Relaxed structures from a DFT study of interstitial H in amorphous In-Zn oxide (In:Zn = 1:1)

They can include metastable forms and reference structures, such as a clean host or a free molecule. Learned potentials proposed many of the starting structures, and made any amorphous part.

A periodic cell (In36O90Zn36), relaxed in r2SCAN:
162
Lattice="12.7732 0 0 0 12.7732 0 0 0 12.7732" pbc="T T T"
O 5.157 8.846 0.215
O 1.942 0.367 0.273
Zn 3.421 11.855 0.341
O 7.136 0.914 0.435
O 4.363 3.057 0.371
Zn 6.539 11.828 0.402
O 0.979 7.712 0.494
Zn 1.819 9.43 0.454
Zn 9.703 7.107 0.583
In 0.165 12.023 0.706
Zn 0.081 2.497 1.021
O 3.275 5.843 1.116
In 9.25 9.942 1.064
Zn 9.011 1.03 1.181
Zn 5.568 1.75 1.2
O 6.244 5.607 1.193
O 8.126 8.098 1.161
O 11.587 3.862 1.448
Zn 7.332 3.963 1.41
Zn 12.119 8.516 1.375
O 3.081 10.344 1.562
O 9.34 11.986 1.633
O 9 2.986 1.724
O 0.313 10.218 1.744
O 4.322 0.365 1.768
O 1.771 3.263 1.828
O 12.412 0.807 1.902
Zn 4.725 4.638 1.992
O 11.049 7.001 1.97
Zn 2.007 6.969 2.077
In 2.495 1.294 2.179
In 4.933 9.566 2.229
Zn 6.969 7.002 2.402
O 6.452 11.158 2.37
Zn 12.007 5.37 2.532
O 5.995 3.058 2.617
O 5.311 7.767 3.106
O 9.479 9.558 3.232
O 0.903 5.876 3.303
Zn 5.015 12.245 3.335
In 1.917 10.425 3.394
In 8.433 11.433 3.404
In 10.107 3.175 3.537
O 8.18 6.148 3.585
O 2.193 8.272 3.588
O 1.786 12.651 3.604
In 1.996 4.17 3.825
O 4.008 4.847 3.818
In 10.01 7.085 3.858
O 4.033 10.638 3.909
In 12.455 0.19 4.011
O 2.941 2.244 4.077
O 10.858 5.005 4.179
O 10.552 12.108 4.27
O 11.717 2.114 4.369
In 4.941 2.802 4.364
O 11.73 8.163 4.414
In 4.11 6.954 4.602
In 11.02 10.081 4.695
O 0.236 10.846 4.722
O 8.775 2.132 4.776
O 4.932 0.63 4.869
In 0.761 7.381 5.047
O 8.006 11.921 5.295
Zn 9.577 0.52 5.524
Zn 7.766 5.922 5.468
In 2.661 0.737 5.578
O 1.237 3.778 5.688
O 2.494 6.443 5.815
O 5.838 6.372 5.754
Zn 4.22 10.491 5.782
O 9.542 6.727 5.946
Zn 6.312 12.615 5.952
Zn 7.596 2.856 6.07
Zn 10.844 5.297 6.239
O 4.171 8.586 6.222
O 0.579 0.79 6.344
In 12.409 2.657 6.277
O 5.522 3.156 6.251
O 9.969 9.926 6.541
O 2.699 11.548 6.484
Zn 0.86 10.764 6.569
O 5.925 10.776 6.572
O 12.569 6.178 6.737
Zn 7.983 10.404 6.692
O 0.886 8.778 6.844
O 7.698 4.591 6.897
Zn 5.884 8.012 6.875
O 7.078 1.209 7.148
O 10.869 3.616 7.212
In 1.639 5.125 7.23
O 10.204 0.184 7.311
In 5.46 4.974 7.324
Zn 9.513 8.103 7.252
O 3.352 1.491 7.453
O 7.591 8.489 7.553
In 2.78 8.521 7.722
Zn 10.745 11.134 7.906
In 5.349 1.823 8.173
O 3.469 4.576 8.169
O 12.7 11.213 8.203
Zn 0.156 0.425 8.285
Zn 3.061 12.233 8.32
In 12.581 7.544 8.359
O 7.79 11.342 8.418
In 8.529 0.539 8.465
O 0.876 3.525 8.543
O 5.309 6.833 8.548
Zn 5.813 10.872 8.498
Zn 2.646 2.747 8.755
Zn 7.923 4.139 8.786
O 1.913 6.908 8.758
O 10.595 7.838 8.801
O 4.888 12.52 8.835
Zn 10.643 2.822 8.967
O 5.939 3.734 9.023
O 3 10.091 9.088
O 8.744 2.474 9.352
O 11.744 1.315 9.502
In 7.15 7.618 9.488
O 1.678 0.034 9.635
O 8.405 5.793 9.665
In 3.662 6.029 9.729
O 10.33 10.86 9.837
O 6.041 9.607 9.958
In 1.016 10.816 10.092
Zn 10.288 5.858 10.227
O 12.239 6.243 10.202
O 0.142 8.873 10.229
In 8.154 10.668 10.348
O 6.167 1.502 10.401
O 3.503 2.083 10.442
In 0.18 4.148 10.409
O 10.894 3.927 10.63
In 10.773 8.975 10.598
O 8.697 12.743 10.553
Zn 4.703 0.3 10.692
O 8.643 8.634 10.676
In 10.798 0.068 10.838
In 4.192 9.69 11.014
In 5.285 3.268 11.121
O 1.817 5.253 11.142
O 3.341 7.691 11.133
Zn 1.838 1.226 11.201
In 1.174 7.247 11.185
In 7.998 1.769 11.344
O 4.423 5.082 11.378
O 6.509 6.989 11.42
Zn 7.675 5.48 11.567
O 12.332 11.693 11.587
O 2.321 10.5 11.738
O 4.935 11.649 11.935
O 0.885 2.798 11.964
O 7.311 3.644 12.101
O 9.531 5.619 12.247
O 10.006 1.593 12.289
Zn 7.094 8.636 12.327
O 7.763 10.531 12.431
In 10.225 3.685 12.678
In 2.595 4.106 12.709
In 4.781 6.753 12.654
O 10.723 8.906 12.741

A periodic cell (HIn36O90Zn36, charge +1), relaxed in r2SCAN:
163
Lattice="12.7732 0 0 0 12.7732 0 0 0 12.7732" pbc="T T T"
O 10.966 9.598 0.091
In 10.141 3.631 0.195
O 5.088 8.822 0.231
O 2.005 0.285 0.331
O 7.167 0.89 0.408
O 8.86 5.218 0.424
Zn 9.81 6.907 0.386
Zn 6.578 11.819 0.418
Zn 3.55 11.882 0.369
O 4.198 3.04 0.482
O 0.962 7.781 0.512
Zn 1.879 9.452 0.486
In 0.178 11.932 0.616
Zn 0.046 2.379 1.092
O 6.116 5.708 1.126
O 3.128 5.822 1.079
O 8.255 8.017 1.074
In 9.228 9.913 1.127
Zn 5.742 1.951 1.156
Zn 9.011 0.976 1.255
Zn 12.098 8.61 1.367
O 11.627 3.806 1.598
O 3.146 10.386 1.55
O 4.507 0.442 1.71
O 9.276 11.943 1.724
O 12.203 0.67 1.766
O 1.688 3.247 1.811
O 0.418 10.251 1.803
O 9.023 2.819 1.947
Zn 4.7 4.594 1.884
O 11.044 7.059 1.907
Zn 7.676 4.407 2.009
In 2.685 1.386 2.076
Zn 1.975 7.013 2.074
Zn 6.966 7.061 2.308
In 4.952 9.583 2.254
O 6.491 11.132 2.391
Zn 12.008 5.429 2.525
O 6.127 3.222 2.624
O 5.443 7.857 3.195
O 0.905 5.919 3.325
O 9.431 9.49 3.34
Zn 5.083 12.301 3.298
O 8.124 5.924 3.432
In 1.97 10.499 3.385
In 8.421 11.399 3.494
O 1.813 12.751 3.521
In 10.265 3.107 3.618
O 2.271 8.294 3.577
In 2.012 4.179 3.732
In 9.947 7.118 3.746
In 12.444 0.141 3.841
O 3.998 4.928 3.753
O 4.058 10.727 3.898
O 3.037 2.299 4.012
O 10.848 5.049 4.142
O 11.975 2.122 4.276
In 5.016 2.878 4.327
O 11.716 8.163 4.405
O 10.562 12.115 4.388
In 4.125 6.979 4.572
O 0.257 10.899 4.685
O 4.998 0.678 4.84
In 11.042 10.075 4.751
O 8.951 2.154 4.95
In 0.785 7.421 4.985
Zn 7.759 5.845 5.405
O 8.058 11.915 5.393
In 2.703 0.763 5.48
O 1.355 3.886 5.649
Zn 9.588 0.479 5.685
O 5.869 6.357 5.725
O 9.472 6.771 5.817
Zn 4.266 10.523 5.761
Zn 6.316 12.598 5.943
O 2.531 6.627 5.955
Zn 7.673 2.898 6.122
Zn 10.864 5.352 6.139
O 4.27 8.623 6.133
In 12.598 2.674 6.199
O 5.583 3.211 6.22
O 0.673 0.804 6.447
O 2.741 11.59 6.417
Zn 0.876 10.919 6.542
O 10.029 9.949 6.645
O 5.984 10.746 6.565
O 12.549 6.267 6.698
O 0.945 8.909 6.75
Zn 5.969 8.039 6.766
Zn 8.017 10.387 6.755
O 10.973 3.608 7.03
O 7.735 4.631 6.972
O 7.077 1.22 7.11
In 1.591 5.192 7.241
Zn 9.513 8.073 7.22
In 5.46 5.004 7.317
O 3.374 1.518 7.38
O 10.098 0.36 7.59
In 2.844 8.402 7.593
O 7.613 8.447 7.603
Zn 10.719 11.211 8.016
In 5.334 1.846 8.085
O 3.432 4.6 8.143
In 12.61 7.817 8.158
O 12.69 11.283 8.205
Zn 3.094 12.28 8.227
Zn 0.273 0.504 8.373
Zn 10.484 2.343 8.352
O 0.881 3.468 8.465
O 5.178 6.887 8.489
Zn 5.798 10.771 8.491
O 7.787 11.266 8.51
In 8.224 0.521 8.657
Zn 2.686 2.765 8.698
O 4.919 12.464 8.715
O 1.774 6.893 8.762
O 10.659 7.704 8.752
Zn 7.876 4.105 8.884
O 5.87 3.744 9.006
O 2.998 9.963 9.024
O 8.834 2.492 9.366
In 6.982 7.61 9.522
O 1.776 0.003 9.596
O 11.837 1.563 9.595
In 3.598 6.06 9.675
O 8.135 5.744 9.851
O 10.381 10.815 9.927
O 6.001 9.549 9.971
In 1.085 10.768 10.008
Zn 9.796 6.525 10.085
O 6.309 1.409 10.156
O 0.152 8.776 10.159
O 3.555 2 10.371
In 0.024 3.489 10.353
In 8.237 10.587 10.412
Zn 4.9 0.189 10.583
O 8.682 8.516 10.634
O 8.737 12.717 10.654
In 10.871 8.983 10.836
In 10.819 0.138 10.854
In 4.154 9.649 11.002
In 5.165 3.219 11.051
O 11.035 4.341 11.107
O 3.242 7.632 11.133
O 1.204 5.173 11.178
Zn 1.995 1.048 11.258
O 4.077 4.977 11.349
H 11.264 5.281 11.35
In 1.096 7.216 11.255
In 7.99 1.802 11.384
O 6.34 6.972 11.428
O 12.514 11.913 11.418
O 11 6.94 11.552
O 2.305 10.461 11.701
Zn 7.396 5.415 11.895
O 4.976 11.611 11.893
O 0.931 2.569 11.996
O 7.002 3.529 11.977
O 9.995 1.64 12.304
Zn 7.023 8.573 12.381
O 7.731 10.442 12.447
In 2.418 4.134 12.652
In 4.621 6.738 12.651

A periodic cell (HIn36O90Zn36, charge +1), relaxed in HSE06:
163
Lattice="12.7732 0 0 0 12.7732 0 0 0 12.7732" pbc="T T T"
O 10.937 9.573 0.088
In 10.14 3.637 0.207
O 5.066 8.812 0.245
O 2.015 0.298 0.331
O 7.147 0.905 0.393
O 4.253 3.091 0.4
O 8.861 5.212 0.432
Zn 9.79 6.918 0.403
Zn 6.589 11.819 0.423
Zn 3.563 11.902 0.392
O 0.975 7.795 0.501
Zn 1.877 9.475 0.499
In 0.208 11.95 0.604
Zn 0.076 2.402 1.075
O 6.12 5.719 1.131
O 3.143 5.831 1.052
O 8.237 8.044 1.078
In 9.221 9.923 1.123
Zn 5.711 1.955 1.155
Zn 8.981 0.991 1.252
Zn 12.097 8.603 1.336
O 11.647 3.808 1.565
O 3.144 10.407 1.562
O 4.468 0.479 1.741
O 9.211 11.946 1.731
O 12.254 0.677 1.761
O 1.74 3.23 1.814
O 0.412 10.273 1.783
Zn 4.708 4.602 1.877
O 11.036 7.06 1.922
O 9.035 2.831 1.969
Zn 7.673 4.417 2.017
In 2.627 1.344 2.136
Zn 1.969 6.998 2.063
Zn 6.955 7.074 2.317
In 4.924 9.57 2.262
O 6.455 11.116 2.391
Zn 11.998 5.419 2.517
O 6.109 3.217 2.631
O 5.41 7.854 3.208
O 0.904 5.9 3.309
O 9.424 9.5 3.333
Zn 5.043 12.281 3.299
O 8.125 5.947 3.44
In 1.946 10.487 3.386
In 8.389 11.368 3.492
In 10.251 3.091 3.644
O 2.218 8.31 3.554
O 1.79 12.732 3.554
In 2.02 4.179 3.735
O 3.992 4.915 3.744
In 12.42 0.119 3.82
In 9.956 7.093 3.758
O 4.029 10.702 3.906
O 3.015 2.285 4.048
O 10.841 5.026 4.138
O 11.951 2.087 4.274
In 4.997 2.849 4.319
O 11.697 8.156 4.428
O 10.557 12.099 4.377
In 4.132 6.954 4.59
In 11.022 10.067 4.75
O 0.235 10.89 4.681
O 4.987 0.66 4.84
O 8.951 2.144 4.963
In 0.774 7.418 4.963
Zn 7.762 5.852 5.419
O 8.046 11.894 5.378
In 2.704 0.755 5.517
O 1.331 3.898 5.636
Zn 9.578 0.454 5.68
O 5.861 6.343 5.73
O 9.483 6.757 5.822
Zn 4.265 10.504 5.764
O 2.508 6.617 5.894
Zn 6.313 12.589 5.947
Zn 7.657 2.875 6.127
Zn 10.886 5.344 6.142
In 12.601 2.665 6.165
O 5.588 3.193 6.191
O 4.248 8.605 6.175
O 2.733 11.583 6.426
O 0.692 0.831 6.477
Zn 0.862 10.924 6.538
O 10.028 9.953 6.643
O 5.974 10.744 6.577
O 12.568 6.265 6.701
Zn 5.949 8.003 6.808
O 0.919 8.906 6.751
Zn 8.006 10.384 6.772
O 11.008 3.593 7.026
O 7.726 4.614 6.969
O 7.067 1.2 7.122
In 1.608 5.199 7.218
Zn 9.513 8.077 7.216
In 5.482 4.969 7.303
O 3.39 1.521 7.39
O 10.085 0.354 7.593
O 7.611 8.449 7.602
In 2.801 8.46 7.595
Zn 10.723 11.21 8.024
In 5.337 1.817 8.099
O 3.451 4.63 8.105
In 12.619 7.796 8.16
O 12.695 11.294 8.213
Zn 10.493 2.333 8.35
Zn 3.091 12.243 8.252
Zn 0.289 0.514 8.395
O 0.915 3.522 8.505
O 5.253 6.842 8.494
Zn 5.813 10.776 8.508
O 7.792 11.271 8.535
In 8.223 0.525 8.664
Zn 2.71 2.793 8.685
O 1.812 6.91 8.73
O 10.677 7.686 8.736
O 4.911 12.455 8.727
Zn 7.866 4.103 8.892
O 5.86 3.71 8.989
O 2.962 9.991 9.026
O 8.84 2.489 9.353
In 7.001 7.623 9.534
O 11.849 1.582 9.608
In 3.638 6.087 9.631
O 1.778 12.77 9.619
O 8.139 5.752 9.843
O 10.405 10.798 9.937
O 5.962 9.528 9.972
In 1.064 10.773 10.018
O 6.349 1.38 10.134
Zn 9.809 6.515 10.063
O 0.158 8.753 10.16
O 3.593 2.003 10.357
In 0.044 3.531 10.367
In 8.288 10.601 10.416
Zn 4.923 0.194 10.588
O 8.687 8.537 10.606
O 8.78 12.727 10.648
In 10.874 8.962 10.836
In 10.835 0.17 10.857
In 5.171 3.241 11.041
In 4.145 9.661 11.009
O 11.056 4.349 11.129
O 3.269 7.641 11.103
O 1.194 5.204 11.219
Zn 2.026 1.074 11.253
O 4.079 5.003 11.3
In 1.152 7.237 11.258
In 7.995 1.799 11.373
H 11.263 5.289 11.369
O 6.36 6.986 11.438
O 12.493 11.912 11.431
O 10.959 6.941 11.558
O 2.294 10.444 11.691
O 7.024 3.539 11.904
Zn 7.423 5.422 11.878
O 4.969 11.619 11.907
O 0.968 2.598 11.981
O 9.978 1.659 12.31
Zn 7.003 8.599 12.387
O 7.742 10.454 12.43
In 2.447 4.147 12.64
In 4.639 6.731 12.627

A periodic cell (HIn36O90Zn36, charge +1), relaxed in r2SCAN:
163
Lattice="12.7732 0 0 0 12.7732 0 0 0 12.7732" pbc="T T T"
O 10.967 9.65 0.047
O 5.108 8.806 0.219
O 1.988 0.278 0.354
O 7.208 0.932 0.442
O 8.875 5.214 0.354
Zn 9.802 6.921 0.371
Zn 3.551 11.905 0.404
O 4.247 3.077 0.515
O 0.991 7.806 0.481
Zn 1.866 9.502 0.511
Zn 6.598 11.865 0.453
In 0.123 11.964 0.643
O 11.942 4.181 0.906
Zn 12.764 2.445 1.088
O 6.123 5.715 1.123
O 3.138 5.819 1.102
O 8.245 8.027 1.051
In 9.231 9.934 1.095
Zn 9.104 1.043 1.224
Zn 5.761 1.959 1.189
Zn 12.084 8.61 1.274
O 3.156 10.398 1.566
O 4.5 0.469 1.746
O 9.275 11.984 1.698
O 12.206 0.749 1.79
O 0.408 10.272 1.802
O 9.243 2.903 1.889
O 1.666 3.208 1.875
Zn 7.751 4.407 1.924
Zn 4.749 4.619 1.945
O 11.044 7.077 1.895
In 2.65 1.353 2.13
Zn 1.944 7.001 2.065
In 4.968 9.581 2.24
Zn 6.975 7.067 2.296
Zn 11.989 5.388 2.41
O 6.485 11.143 2.402
O 6.2 3.234 2.646
O 5.438 7.85 3.183
O 0.877 5.88 3.304
O 9.437 9.492 3.308
Zn 5.077 12.282 3.32
O 8.143 5.914 3.401
In 1.966 10.487 3.398
In 8.435 11.407 3.469
O 2.263 8.271 3.578
O 1.797 12.748 3.558
In 9.952 7.118 3.712
In 10.129 3.092 3.76
In 2.011 4.174 3.795
O 3.999 4.919 3.782
In 12.444 0.159 3.88
O 4.052 10.702 3.912
O 3.053 2.298 4.052
O 10.879 5.006 4.059
O 11.88 2.121 4.327
In 5.055 2.835 4.326
O 10.571 12.084 4.335
O 11.71 8.134 4.413
In 4.119 6.994 4.574
In 11.042 10.048 4.737
O 0.257 10.883 4.69
O 5.022 0.659 4.856
O 8.851 2.063 4.99
In 0.775 7.393 4.97
Zn 7.751 5.833 5.38
O 8.076 11.857 5.39
In 2.709 0.781 5.526
Zn 9.627 0.409 5.674
O 1.285 3.855 5.689
O 5.87 6.359 5.699
O 9.482 6.719 5.78
Zn 4.267 10.516 5.78
O 2.52 6.617 5.97
Zn 6.349 12.578 5.959
Zn 10.893 5.361 6.103
Zn 7.637 2.862 6.202
O 5.578 3.161 6.235
O 4.258 8.61 6.161
In 12.513 2.648 6.265
O 0.655 0.804 6.43
O 2.742 11.595 6.43
Zn 0.886 10.9 6.538
O 10.054 9.827 6.636
O 5.984 10.732 6.574
O 12.557 6.268 6.692
O 0.926 8.884 6.747
Zn 5.967 8.026 6.79
Zn 8.04 10.338 6.759
O 7.713 4.629 6.972
O 10.939 3.669 7.089
O 7.077 1.176 7.17
Zn 9.53 7.963 7.246
In 5.452 4.976 7.264
In 1.578 5.188 7.26
O 3.398 1.522 7.419
O 10.236 0.164 7.492
In 2.805 8.404 7.6
O 7.645 8.425 7.578
Zn 10.732 11.072 8.012
O 3.44 4.637 8.115
In 5.365 1.803 8.187
In 12.566 7.818 8.153
O 12.696 11.233 8.194
Zn 3.072 12.302 8.243
Zn 0.147 0.46 8.337
In 8.465 0.505 8.529
O 0.92 3.531 8.547
O 5.301 6.862 8.464
Zn 5.823 10.798 8.496
O 7.812 11.282 8.483
Zn 2.71 2.78 8.72
Zn 10.471 2.958 8.802
O 10.642 7.537 8.804
O 4.887 12.445 8.782
Zn 7.775 4.174 8.92
O 1.75 6.868 8.864
O 5.813 3.78 9.035
O 2.974 9.935 9.033
O 8.696 2.493 9.329
In 7.113 7.595 9.517
O 1.716 0.01 9.566
O 11.781 1.563 9.551
In 3.739 6.098 9.628
O 8.276 5.761 9.875
O 10.374 10.784 9.939
O 6.012 9.55 9.958
In 1.061 10.778 10.007
Zn 10.176 6.016 10.136
O 0.096 8.816 10.115
O 6.171 1.465 10.279
O 3.5 1.996 10.403
In 0.001 3.416 10.377
In 8.198 10.646 10.418
O 10.844 4.157 10.538
Zn 4.81 0.194 10.643
O 8.732 12.754 10.595
O 8.592 8.598 10.71
In 10.812 0.119 10.823
In 10.758 8.878 10.8
In 4.184 9.668 11.001
In 5.111 3.235 11.111
O 3.301 7.625 11.105
In 1.186 7.38 11.179
Zn 1.958 1.003 11.252
O 3.874 4.941 11.323
In 7.94 1.798 11.354
O 6.292 6.924 11.365
O 12.544 12 11.428
O 0.849 5.301 11.555
O 11.017 6.958 11.615
O 2.3 10.421 11.677
Zn 7.437 5.428 11.806
O 4.97 11.609 11.938
O 1 2.598 11.983
O 6.996 3.56 11.965
O 10.001 1.676 12.24
H 0.1 5.308 12.193
Zn 7.04 8.572 12.325
O 7.712 10.49 12.463
In 10.206 3.723 12.683
In 4.629 6.723 12.66
In 2.426 4.095 12.77

A periodic cell (HIn36O90Zn36, charge +1), relaxed in HSE06:
163
Lattice="12.7732 0 0 0 12.7732 0 0 0 12.7732" pbc="T T T"
O 10.932 9.618 0.045
O 5.085 8.797 0.235
O 2 0.302 0.349
O 7.184 0.938 0.418
O 8.882 5.204 0.363
Zn 9.783 6.93 0.393
Zn 3.568 11.937 0.443
O 4.288 3.113 0.457
O 0.995 7.821 0.472
Zn 1.859 9.524 0.541
Zn 6.609 11.856 0.46
In 0.162 11.989 0.631
O 11.924 4.161 0.916
Zn 0.028 2.465 1.08
O 6.128 5.723 1.132
O 3.15 5.83 1.066
O 8.227 8.052 1.055
In 9.222 9.94 1.093
Zn 9.061 1.049 1.221
Zn 5.74 1.959 1.188
Zn 12.077 8.604 1.249
O 3.153 10.426 1.581
O 9.206 11.981 1.708
O 4.464 0.503 1.782
O 12.246 0.757 1.779
O 0.396 10.303 1.787
O 9.232 2.9 1.909
O 1.711 3.209 1.874
Zn 7.75 4.416 1.939
Zn 4.761 4.614 1.933
O 11.036 7.076 1.913
Zn 1.939 6.989 2.05
In 2.606 1.334 2.179
Zn 6.966 7.08 2.306
In 4.935 9.567 2.251
Zn 11.979 5.38 2.409
O 6.447 11.123 2.402
O 6.186 3.219 2.654
O 5.407 7.848 3.198
O 0.878 5.864 3.28
O 9.428 9.498 3.303
Zn 5.038 12.261 3.326
O 8.145 5.936 3.411
In 1.941 10.482 3.402
O 2.205 8.299 3.541
In 8.401 11.372 3.47
O 1.77 12.736 3.579
In 9.965 7.089 3.73
In 12.416 0.131 3.847
In 10.124 3.072 3.763
In 2.023 4.186 3.805
O 4.002 4.899 3.761
O 4.023 10.677 3.923
O 3.03 2.286 4.085
O 10.871 4.978 4.063
O 11.854 2.075 4.327
In 5.036 2.804 4.316
O 10.56 12.063 4.32
O 11.695 8.128 4.435
In 4.132 6.957 4.588
In 11.021 10.039 4.736
O 0.232 10.877 4.69
O 5.008 0.641 4.86
In 0.773 7.395 4.941
O 8.86 2.061 4.998
Zn 7.757 5.841 5.396
O 8.057 11.838 5.377
In 2.706 0.777 5.563
Zn 9.614 0.386 5.66
O 1.258 3.855 5.674
O 5.866 6.351 5.71
O 9.496 6.708 5.791
Zn 4.26 10.486 5.785
O 2.493 6.562 5.851
Zn 6.338 12.563 5.969
Zn 10.914 5.352 6.112
In 12.507 2.635 6.23
Zn 7.625 2.842 6.199
O 5.587 3.153 6.201
O 4.221 8.578 6.215
O 2.735 11.589 6.439
O 0.678 0.834 6.472
Zn 0.872 10.906 6.536
O 10.053 9.834 6.635
O 5.969 10.718 6.588
O 12.579 6.268 6.692
O 0.921 8.88 6.749
Zn 5.944 7.996 6.831
Zn 8.03 10.333 6.775
O 7.707 4.613 6.967
O 10.976 3.657 7.097
O 7.065 1.16 7.18
In 1.599 5.196 7.221
Zn 9.53 7.97 7.249
In 5.472 4.947 7.252
O 3.416 1.523 7.43
O 10.212 0.16 7.488
O 7.641 8.421 7.585
In 2.775 8.484 7.64
Zn 10.739 11.082 8.016
O 3.459 4.664 8.071
In 12.58 7.798 8.149
In 5.366 1.778 8.198
O 12.704 11.247 8.207
Zn 3.075 12.25 8.272
Zn 0.186 0.472 8.366
In 8.461 0.505 8.527
O 5.357 6.813 8.483
Zn 5.834 10.794 8.517
O 7.811 11.283 8.504
O 0.962 3.595 8.584
Zn 2.731 2.807 8.705
Zn 10.494 2.94 8.809
O 1.808 6.907 8.811
O 10.666 7.53 8.795
O 4.891 12.439 8.791
Zn 7.773 4.167 8.92
O 5.808 3.747 9.011
O 2.956 10.003 9.045
O 8.71 2.486 9.315
In 7.122 7.597 9.529
O 1.728 0.004 9.602
O 11.81 1.575 9.575
In 3.753 6.101 9.594
O 8.278 5.762 9.865
O 10.391 10.77 9.944
O 5.977 9.529 9.968
In 1.036 10.788 10.027
Zn 10.177 6.012 10.137
O 0.108 8.796 10.107
O 6.189 1.458 10.273
O 3.531 2.01 10.39
In 0.02 3.466 10.379
In 8.246 10.653 10.417
Zn 4.833 0.193 10.645
O 10.861 4.154 10.551
O 8.764 12.762 10.582
O 8.597 8.612 10.685
In 10.822 0.148 10.826
In 10.761 8.863 10.795
In 4.18 9.681 11.027
In 5.129 3.246 11.09
O 3.332 7.628 11.073
Zn 1.994 1.049 11.25
In 1.243 7.426 11.185
In 7.944 1.796 11.338
O 3.889 4.954 11.285
O 6.32 6.936 11.383
O 12.51 11.983 11.444
O 0.863 5.357 11.534
O 10.978 6.962 11.623
O 2.274 10.37 11.669
Zn 7.465 5.432 11.796
O 7.018 3.566 11.904
O 1.034 2.651 11.968
O 4.952 11.615 11.953
O 9.982 1.687 12.244
H 0.11 5.388 12.154
Zn 7.029 8.595 12.324
O 7.722 10.499 12.443
In 4.651 6.717 12.64
In 10.203 3.72 12.692
In 2.462 4.108 12.755

A periodic cell (HIn36O90Zn36, charge +1), relaxed in r2SCAN:
163
Lattice="12.7732 0 0 0 12.7732 0 0 0 12.7732" pbc="T T T"
O 5.108 8.815 0.232
O 11.056 9.781 0.17
O 1.952 0.266 0.341
O 8.888 5.216 0.262
O 7.187 0.916 0.425
Zn 3.511 11.872 0.368
O 4.194 3.034 0.49
Zn 9.727 6.915 0.546
O 0.971 7.81 0.509
Zn 1.884 9.483 0.526
Zn 6.61 11.837 0.457
In 0.091 11.915 0.631
Zn 0.008 2.407 1.098
O 3.151 5.835 1.11
O 8.202 8.079 1.099
In 9.244 9.945 1.143
Zn 9.091 1.047 1.228
Zn 5.673 1.857 1.181
O 11.832 4.064 1.15
O 6.13 5.664 1.175
Zn 7.529 4.142 1.438
Zn 12.11 8.64 1.42
O 3.166 10.387 1.582
O 4.451 0.405 1.739
O 9.249 11.999 1.703
O 12.187 0.705 1.777
O 9.138 2.902 1.837
O 0.445 10.272 1.848
O 1.676 3.223 1.864
Zn 4.694 4.588 1.949
O 11.056 7.104 1.943
In 2.632 1.354 2.107
Zn 1.963 7.011 2.085
In 4.971 9.583 2.266
Zn 6.987 6.991 2.366
O 6.497 11.141 2.405
Zn 12 5.415 2.479
O 6.115 3.158 2.591
O 5.402 7.818 3.148
O 0.898 5.904 3.331
O 9.469 9.542 3.336
Zn 5.083 12.289 3.329
In 1.978 10.506 3.421
In 8.446 11.443 3.498
O 8.199 6.133 3.557
O 2.268 8.292 3.59
O 1.785 12.763 3.56
In 10.086 3.163 3.676
In 2.006 4.169 3.784
O 4.001 4.901 3.796
In 9.993 7.17 3.817
In 12.433 0.18 3.869
O 4.062 10.719 3.929
O 3.052 2.291 4.037
O 10.877 5.031 4.12
O 11.804 2.125 4.322
In 5.048 2.838 4.332
O 10.566 12.109 4.345
O 11.763 8.191 4.417
In 4.129 6.983 4.57
O 0.268 10.915 4.729
In 11.06 10.091 4.773
O 5.039 0.671 4.859
O 8.847 2.112 4.954
In 0.816 7.416 4.999
O 8.087 11.909 5.415
In 2.679 0.808 5.522
Zn 7.801 5.915 5.451
Zn 9.647 0.484 5.661
O 1.27 3.83 5.665
O 5.875 6.386 5.723
Zn 4.267 10.557 5.801
O 9.559 6.763 5.912
O 2.561 6.59 5.959
Zn 6.36 12.619 5.982
O 4.271 8.643 6.123
In 12.469 2.658 6.25
Zn 7.632 2.898 6.163
O 5.574 3.186 6.241
Zn 10.909 5.367 6.16
O 0.644 0.829 6.447
O 2.753 11.635 6.451
O 5.996 10.757 6.589
Zn 0.917 10.898 6.569
O 12.598 6.278 6.699
Zn 5.995 8.092 6.717
O 10.054 9.871 6.661
O 1.012 8.894 6.781
Zn 8.056 10.383 6.772
O 7.702 4.652 6.963
O 10.928 3.68 7.134
O 7.097 1.225 7.192
In 1.602 5.162 7.231
In 5.437 5.007 7.274
Zn 9.561 8.024 7.342
O 3.414 1.54 7.409
O 10.264 0.199 7.484
In 2.91 8.371 7.634
O 7.636 8.447 7.596
Zn 10.769 11.116 8.011
O 3.444 4.59 8.126
In 5.375 1.86 8.195
In 12.656 7.812 8.174
O 12.727 11.237 8.237
Zn 3.103 12.385 8.238
Zn 0.169 0.497 8.361
In 8.505 0.555 8.528
O 0.899 3.511 8.5
O 5.153 6.914 8.456
Zn 5.83 10.841 8.509
O 7.827 11.327 8.497
Zn 2.678 2.759 8.723
O 1.815 6.879 8.804
O 4.918 12.5 8.796
Zn 10.548 2.984 8.873
Zn 7.821 4.177 8.866
O 10.737 7.614 8.853
O 5.851 3.819 9.055
O 3.055 9.943 9.053
O 8.743 2.534 9.379
In 6.955 7.591 9.467
O 1.745 0.041 9.585
O 11.829 1.606 9.589
In 3.66 6.016 9.674
O 8.278 5.816 9.782
O 10.346 10.773 9.933
O 6.06 9.589 9.97
In 1.18 10.79 9.997
Zn 10.214 6.074 10.052
O 0.248 8.783 10.189
O 6.188 1.51 10.319
O 3.506 2.028 10.406
In 0.109 3.635 10.408
In 8.219 10.692 10.419
O 8.785 0.013 10.59
O 10.895 4.274 10.553
Zn 4.832 0.215 10.662
O 8.489 8.562 10.658
In 10.865 0.203 10.845
In 11.07 9.121 10.922
H 9.142 7.912 11.036
In 4.216 9.661 11.017
O 3.365 7.63 11.12
In 5.141 3.229 11.159
Zn 1.954 1.063 11.268
O 1.22 5.241 11.272
In 1.283 7.279 11.258
In 7.967 1.809 11.376
O 4.06 4.98 11.389
O 6.354 6.94 11.393
O 12.501 11.875 11.406
Zn 7.531 5.429 11.637
O 10.546 7.232 11.589
O 2.349 10.447 11.715
O 4.993 11.615 11.942
O 0.937 2.6 12.006
O 7.039 3.578 12.09
O 10.023 1.703 12.247
Zn 7.001 8.597 12.386
O 7.763 10.482 12.441
In 10.273 3.752 12.674
In 2.398 4.145 12.73
In 4.684 6.707 12.679
